Relaxed crystal structures

LiCo2O4 (P2/m), relaxed in HSE06:
{"group": "P2/m", "cell": {"a": 4.81, "b": 2.789, "c": 5.144, "beta": 110.16}, "sites": [["Li", "1f", 0, 0.5, 0.5], ["Co", "1a", 0, 0, 0], ["Co", "1e", 0.5, 0.5, 0], ["O", "2m", 0.7498, 0, 0.2039], ["O", "2n", 0.2319, 0.5, 0.1972]]}

Li2Co3O6 (C2/m), relaxed in r2SCAN+U:
{"group": "C2/m", "cell": {"a": 4.841, "b": 8.397, "c": 5.008, "beta": 108.71}, "sites": [["Li", "4h", 0, 0.1666, 0.5], ["Co", "2a", 0, 0, 0], ["Co", "4g", 0, 0.3344, 0], ["O", "4i", 0.747, 0, 0.2108], ["O", "8j", 0.231, 0.1679, 0.209]]}

Li3Co5O10 (C2/m), relaxed in r2SCAN+U:
{"group": "C2/m", "cell": {"a": 4.837, "b": 14.015, "c": 5.033, "beta": 109.14}, "sites": [["Li", "2d", 0, 0.5, 0.5], ["Li", "4h", 0, 0.2991, 0.5], ["Co", "2a", 0, 0, 0], ["Co", "4g", 0, 0.1992, 0], ["Co", "4g", 0, 0.3995, 0], ["O", "4i", 0.7279, 0, 0.2012], ["O", "8j", 0.7331, 0.2011, 0.2095], ["O", "8j", 0.7472, 0.4004, 0.2096]]}

LiCo2AlO4 (Cmmm), relaxed in r2SCAN+U:
{"group": "Cmmm", "cell": {"a": 5.913, "b": 8.433, "c": 2.897}, "sites": [["Li", "2a", 0, 0, 0], ["Al", "2b", 0.5, 0, 0], ["Co", "4f", 0.25, 0.25, 0.5], ["O", "4h", 0.2788, 0, 0.5], ["O", "4i", 0, 0.2727, 0]]}

LiCo2AlO4 (Pmn21), relaxed in r2SCAN+U:
{"group": "Pmn2_1", "cell": {"a": 6.373, "b": 5.487, "c": 5.044}, "sites": [["Co", "4b", 0.2464, 0.3289, 0.998], ["Li", "2a", 0.5, 0.8387, 0.9963], ["Al", "2a", 0, 0.8309, 0.0018], ["O", "4b", 0.2295, 0.6781, 0.8937], ["O", "2a", 0, 0.1353, 0.8883], ["O", "2a", 0.5, 0.1737, 0.8526]]}

LiCo2AlO4 (Pc), relaxed in r2SCAN+U:
{"group": "Pn", "cell": {"a": 6.328, "b": 5.497, "c": 5.042, "beta": 89.93}, "sites": [["Al", "2a", 0, 0.8308, 0.002], ["Co", "2a", 0.5011, 0.836, 0.9968], ["Li", "2a", 0.2486, 0.3298, 0.9969], ["Co", "2a", 0.7508, 0.3362, 0.9979], ["O", "2a", 0.2304, 0.677, 0.8939], ["O", "2a", 0.7702, 0.679, 0.889], ["O", "2a", -0.0008, 0.1368, 0.8933], ["O", "2a", 0.4991, 0.1715, 0.8529]]}
